Relaxed structures: Ag2GeS2Se

In Ag2GeS2Se, a fraction x of the Se atoms was replaced by Te. Every composition used one cell of 12 atoms with 2 of these sites, and the atoms and the lattice relaxed.

Ag2GeS2Se (Cmc21), relaxed in PBEsol (VASP):
{"group": "Cmc2_1", "cell": {"a": 11.794, "b": 6.985, "c": 6.617}, "sites": [["Ag", "8b", 0.1681, 0.1512, 0.5006], ["Ge", "4a", 0, 0.3294, 0.0446], ["S", "8b", 0.1581, 0.1827, 0.1282], ["Se", "4a", 0, 0.3436, 0.6704]]}

Ag2GeS2Se (Cmc21), relaxed in r2SCAN (VASP):
{"group": "Cmc2_1", "cell": {"a": 11.925, "b": 7.107, "c": 6.652}, "sites": [["Ag", "8b", 0.1677, 0.1422, 0.5019], ["Ge", "4a", 0, 0.3344, 0.0434], ["S", "8b", 0.1556, 0.1913, 0.1266], ["Se", "4a", 0, 0.3466, 0.6721]]}

Ag4Ge2S4TeSe (Cm), relaxed in PBEsol (VASP):
{"group": "Cm", "cell": {"a": 7.068, "b": 11.829, "c": 6.746, "beta": 91.07}, "sites": [["Ag", "4b", 0.1536, 0.1678, 0.4995], ["Ag", "4b", 0.3554, 0.3226, 0.0082], ["Ge", "2a", 0.1717, 0.5, 0.4426], ["Ge", "2a", 0.3155, 0, 0.9584], ["S", "4b", 0.1759, 0.1586, 0.8681], ["S", "4b", 0.3191, 0.3406, 0.3705], ["Se", "2a", 0.3413, 0, 0.3264], ["Te", "2a", 0.1636, 0.5, 0.8348]]}

Ag2GeS2Te (Cmc21), relaxed in PBEsol (VASP):
{"group": "Cmc2_1", "cell": {"a": 11.868, "b": 7.156, "c": 6.86}, "sites": [["Ag", "8b", 0.1768, 0.1514, 0.4926], ["Ge", "4a", 0, 0.3105, 0.0549], ["S", "8b", 0.1601, 0.1708, 0.1322], ["Te", "4a", 0, 0.3381, 0.668]]}

Ag2GeS2Te (Cmc21), relaxed in r2SCAN (VASP):
{"group": "Cmc2_1", "cell": {"a": 12.016, "b": 7.25, "c": 6.938}, "sites": [["Ag", "8b", 0.1768, 0.148, 0.4929], ["Ge", "4a", 0, 0.3151, 0.0542], ["S", "8b", 0.1568, 0.1764, 0.1309], ["Te", "4a", 0, 0.3395, 0.6707]]}
